Relaxed surfaces of WAl3 (C2/m)

Miller indices refer to the conventional cell with roughly a = 9.2 Å, b = 3.6 Å, c = 29.2 Å, beta = 96.1°. A slab's termination, or an adsorbate's site, needn't be the most stable one. Unless it was free, the lattice is the bulk crystal's, which may come from another functional.

A (001) slab (24 Al and 8 W atoms), relaxed in RPBE:
32
Lattice="3.6965 0 0 -1.8483 4.6264 0 0 0 42.8301" pbc="T T F"
Al 1.848 4.32 7.449
Al 0 2.361 8.136
Al 1.848 0.437 9.289
W 1.848 3.163 10.017
Al 0 1.327 11.029
Al 0 3.957 11.896
W 1.848 2.103 13.008
Al 0 0.215 13.693
Al 0 2.93 14.641
Al 1.848 0.963 15.539
W 1.848 3.662 16.431
Al 0 1.729 17.334
Al 0 4.373 18.226
Al 1.848 2.477 19.19
W 0 0.574 19.849
Al 0 3.314 20.988
Al 1.848 1.312 21.842
W 1.848 4.053 22.981
Al 0 2.149 23.64
Al 1.848 0.253 24.604
Al 1.848 2.897 25.496
W 0 0.964 26.399
Al 0 3.664 27.291
Al 1.848 1.696 28.189
Al 1.848 4.411 29.137
W 0 2.523 29.822
Al 1.848 0.67 30.934
Al 1.848 3.3 31.801
W 0 1.463 32.813
Al 0 4.19 33.542
Al 1.848 2.265 34.694
Al 0 0.306 35.381

A (001) slab with CO added as an adsorbate (72 Al, 1 C, 1 O and 24 W atoms), relaxed in RPBE with the first 48 atoms held:
98
Lattice="-5.5448 4.6264 0 -5.5448 -4.6264 0 0 0 42.8301" pbc="T T F"
Al -7.393 -0.306 6.199
Al -3.697 -0.306 6.199
Al -5.545 4.32 6.199
Al -5.545 -2.265 6.886
Al -7.393 2.361 6.886
Al -3.697 2.361 6.886
Al -9.241 0.437 8.039
Al -5.545 0.437 8.039
Al -1.848 0.437 8.039
W -7.393 -1.463 8.767
W -3.697 -1.463 8.767
W -5.545 3.163 8.767
Al -5.545 -3.3 9.779
Al -7.393 1.327 9.779
Al -3.697 1.327 9.779
Al -9.241 -0.67 10.646
Al -5.545 -0.67 10.646
Al -1.848 -0.67 10.646
W -7.393 -2.523 11.758
W -3.697 -2.523 11.758
W -5.545 2.103 11.758
Al -5.545 -4.411 12.443
Al -7.393 0.215 12.443
Al -3.697 0.215 12.443
Al -5.545 -1.696 13.391
Al -7.393 2.93 13.391
Al -3.697 2.93 13.391
Al -9.241 0.963 14.289
Al -5.545 0.963 14.289
Al -1.848 0.963 14.289
W -7.393 -0.964 15.181
W -3.697 -0.964 15.181
W -5.545 3.662 15.181
Al -5.545 -2.897 16.084
Al -7.393 1.729 16.084
Al -3.697 1.729 16.084
Al -9.241 -0.253 16.976
Al -5.545 -0.253 16.976
Al -1.848 -0.253 16.976
Al -7.393 -2.149 17.94
Al -3.697 -2.149 17.94
Al -5.545 2.477 17.94
W -5.545 -4.053 18.599
W -7.393 0.574 18.599
W -3.697 0.574 18.599
Al -9.241 -1.312 19.738
Al -5.545 -1.312 19.738
Al -1.848 -1.312 19.738
Al -9.242 1.312 20.593
Al -5.545 1.312 20.593
Al -1.848 1.312 20.593
W -7.393 -0.573 21.73
W -3.696 -0.573 21.729
W -5.545 4.053 21.729
Al -5.545 -2.477 22.391
Al -7.393 2.149 22.391
Al -3.696 2.15 22.392
Al -9.242 0.251 23.354
Al -5.544 0.251 23.354
Al -1.848 0.252 23.353
Al -7.393 -1.729 24.248
Al -3.697 -1.729 24.247
Al -5.545 2.897 24.247
W -5.546 -3.662 25.146
W -7.393 0.963 25.146
W -3.696 0.964 25.144
Al -9.243 -0.967 26.042
Al -5.543 -0.964 26.042
Al -1.849 -0.967 26.042
Al -7.394 -2.943 26.943
Al -3.694 -2.936 26.936
Al -5.547 1.691 26.939
Al -7.397 -0.221 27.888
Al -3.694 -0.215 27.901
Al -5.543 4.41 27.893
W -5.542 -2.107 28.558
W -7.394 2.513 28.586
W -3.702 2.515 28.564
Al -5.54 0.644 29.68
Al -1.825 0.64 29.704
Al -9.247 0.668 29.68
Al -7.368 -1.386 30.521
Al -3.674 -1.347 30.575
Al -5.562 3.274 30.567
W -5.523 -3.213 31.62
W -7.376 1.424 31.601
W -3.697 1.4 31.567
Al -9.201 -0.501 32.217
Al -5.551 -0.489 32.28
Al -1.844 -0.453 32.401
Al -7.444 -2.38 33.375
Al -3.699 -2.396 33.417
Al -5.491 2.264 33.414
Al -7.416 0.297 34.12
Al -5.358 -4.42 34.236
Al -3.775 0.309 34.224
C -1.942 0.789 34.915
O -0.991 0.541 35.745

A (001) slab with CO added as an adsorbate (72 Al, 1 C, 1 O and 24 W atoms), relaxed in RPBE with the first 48 atoms held:
98
Lattice="-5.5448 4.6264 0 -5.5448 -4.6264 0 0 0 42.8301" pbc="T T F"
Al -7.393 -0.306 6.199
Al -3.697 -0.306 6.199
Al -5.545 4.32 6.199
Al -5.545 -2.265 6.886
Al -7.393 2.361 6.886
Al -3.697 2.361 6.886
Al -9.241 0.437 8.039
Al -5.545 0.437 8.039
Al -1.848 0.437 8.039
W -7.393 -1.463 8.767
W -3.697 -1.463 8.767
W -5.545 3.163 8.767
Al -5.545 -3.3 9.779
Al -7.393 1.327 9.779
Al -3.697 1.327 9.779
Al -9.241 -0.67 10.646
Al -5.545 -0.67 10.646
Al -1.848 -0.67 10.646
W -7.393 -2.523 11.758
W -3.697 -2.523 11.758
W -5.545 2.103 11.758
Al -5.545 -4.411 12.443
Al -7.393 0.215 12.443
Al -3.697 0.215 12.443
Al -5.545 -1.696 13.391
Al -7.393 2.93 13.391
Al -3.697 2.93 13.391
Al -9.241 0.963 14.289
Al -5.545 0.963 14.289
Al -1.848 0.963 14.289
W -7.393 -0.964 15.181
W -3.697 -0.964 15.181
W -5.545 3.662 15.181
Al -5.545 -2.897 16.084
Al -7.393 1.729 16.084
Al -3.697 1.729 16.084
Al -9.241 -0.253 16.976
Al -5.545 -0.253 16.976
Al -1.848 -0.253 16.976
Al -7.393 -2.149 17.94
Al -3.697 -2.149 17.94
Al -5.545 2.477 17.94
W -5.545 -4.053 18.599
W -7.393 0.574 18.599
W -3.697 0.574 18.599
Al -9.241 -1.312 19.738
Al -5.545 -1.312 19.738
Al -1.848 -1.312 19.738
Al -9.241 1.312 20.592
Al -5.545 1.312 20.592
Al -1.848 1.312 20.593
W -7.393 -0.574 21.729
W -3.696 -0.573 21.731
W -5.545 4.053 21.731
Al -5.545 -2.477 22.391
Al -7.393 2.149 22.392
Al -3.697 2.149 22.391
Al -9.241 0.252 23.353
Al -5.545 0.252 23.353
Al -1.848 0.252 23.355
Al -7.393 -1.728 24.246
Al -3.696 -1.729 24.248
Al -5.545 2.898 24.247
W -5.544 -3.662 25.148
W -7.393 0.965 25.145
W -3.698 0.965 25.148
Al -9.239 -0.966 26.043
Al -5.547 -0.966 26.043
Al -1.848 -0.96 26.04
Al -7.393 -2.929 26.939
Al -3.701 -2.939 26.936
Al -5.541 1.688 26.936
Al -7.393 -0.213 27.896
Al -3.701 -0.217 27.894
Al -5.54 4.409 27.894
W -7.393 2.519 28.535
W -5.547 -2.114 28.583
W -3.694 2.513 28.583
Al -1.848 0.648 29.678
Al -9.214 0.658 29.702
Al -5.572 0.659 29.701
Al -3.67 -1.363 30.533
Al -5.57 3.265 30.535
Al -7.394 -1.347 30.578
W -5.553 -3.199 31.587
W -3.689 1.428 31.587
W -7.393 1.429 31.66
Al -1.849 -0.48 32.241
Al -9.281 -0.47 32.302
Al -5.503 -0.471 32.296
Al -3.723 -2.364 33.424
Al -5.518 2.261 33.426
Al -7.394 -2.409 33.46
Al -5.626 -4.368 34.132
Al -7.387 0.206 34.107
Al -3.619 0.259 34.132
C -7.435 0.99 35.933
O -7.455 1.337 37.037

A (001) slab (72 Al and 24 W atoms), relaxed in RPBE with the first 48 atoms held:
96
Lattice="-5.5448 4.6264 0 -5.5448 -4.6264 0 0 0 42.8301" pbc="T T F"
Al -7.393 -0.306 6.199
Al -3.697 -0.306 6.199
Al -5.545 4.32 6.199
Al -5.545 -2.265 6.886
Al -7.393 2.361 6.886
Al -3.697 2.361 6.886
Al -9.241 0.437 8.039
Al -5.545 0.437 8.039
Al -1.848 0.437 8.039
W -7.393 -1.463 8.767
W -3.697 -1.463 8.767
W -5.545 3.163 8.767
Al -5.545 -3.3 9.779
Al -7.393 1.327 9.779
Al -3.697 1.327 9.779
Al -9.241 -0.67 10.646
Al -5.545 -0.67 10.646
Al -1.848 -0.67 10.646
W -7.393 -2.523 11.758
W -3.697 -2.523 11.758
W -5.545 2.103 11.758
Al -5.545 -4.411 12.443
Al -7.393 0.215 12.443
Al -3.697 0.215 12.443
Al -5.545 -1.696 13.391
Al -7.393 2.93 13.391
Al -3.697 2.93 13.391
Al -9.241 0.963 14.289
Al -5.545 0.963 14.289
Al -1.848 0.963 14.289
W -7.393 -0.964 15.181
W -3.697 -0.964 15.181
W -5.545 3.662 15.181
Al -5.545 -2.897 16.084
Al -7.393 1.729 16.084
Al -3.697 1.729 16.084
Al -9.241 -0.253 16.976
Al -5.545 -0.253 16.976
Al -1.848 -0.253 16.976
Al -7.393 -2.149 17.94
Al -3.697 -2.149 17.94
Al -5.545 2.477 17.94
W -5.545 -4.053 18.599
W -7.393 0.574 18.599
W -3.697 0.574 18.599
Al -9.241 -1.312 19.738
Al -5.545 -1.312 19.738
Al -1.848 -1.312 19.738
Al -9.241 1.31 20.591
Al -5.545 1.31 20.591
Al -1.848 1.309 20.591
W -7.393 -0.579 21.73
W -3.697 -0.579 21.731
W -5.545 4.048 21.731
Al -5.545 -2.483 22.389
Al -7.393 2.143 22.389
Al -3.696 2.143 22.389
Al -9.241 0.245 23.354
Al -5.545 0.245 23.354
Al -1.848 0.245 23.354
Al -7.393 -1.739 24.246
Al -3.696 -1.739 24.246
Al -5.545 2.887 24.246
W -5.545 -3.673 25.148
W -7.393 0.953 25.148
W -3.696 0.953 25.148
Al -9.241 -0.976 26.041
Al -5.544 -0.976 26.041
Al -1.848 -0.975 26.04
Al -7.393 -2.942 26.94
Al -3.697 -2.945 26.937
Al -5.543 1.681 26.937
Al -7.393 -0.229 27.885
Al -3.696 -0.231 27.888
Al -5.545 4.395 27.888
W -5.544 -2.12 28.574
W -7.393 2.506 28.566
W -3.697 2.506 28.574
Al -9.238 0.654 29.683
Al -5.548 0.654 29.683
Al -1.848 0.652 29.686
Al -7.393 -1.347 30.551
Al -3.685 -1.343 30.552
Al -5.555 3.284 30.552
W -5.541 -3.179 31.56
W -7.393 1.443 31.569
W -3.699 1.448 31.559
Al -9.241 -0.456 32.287
Al -5.544 -0.456 32.287
Al -1.848 -0.45 32.301
Al -7.394 -2.391 33.444
Al -3.69 -2.372 33.442
Al -5.55 2.255 33.442
Al -5.529 -4.33 34.133
Al -7.392 0.272 34.128
Al -3.712 0.296 34.134
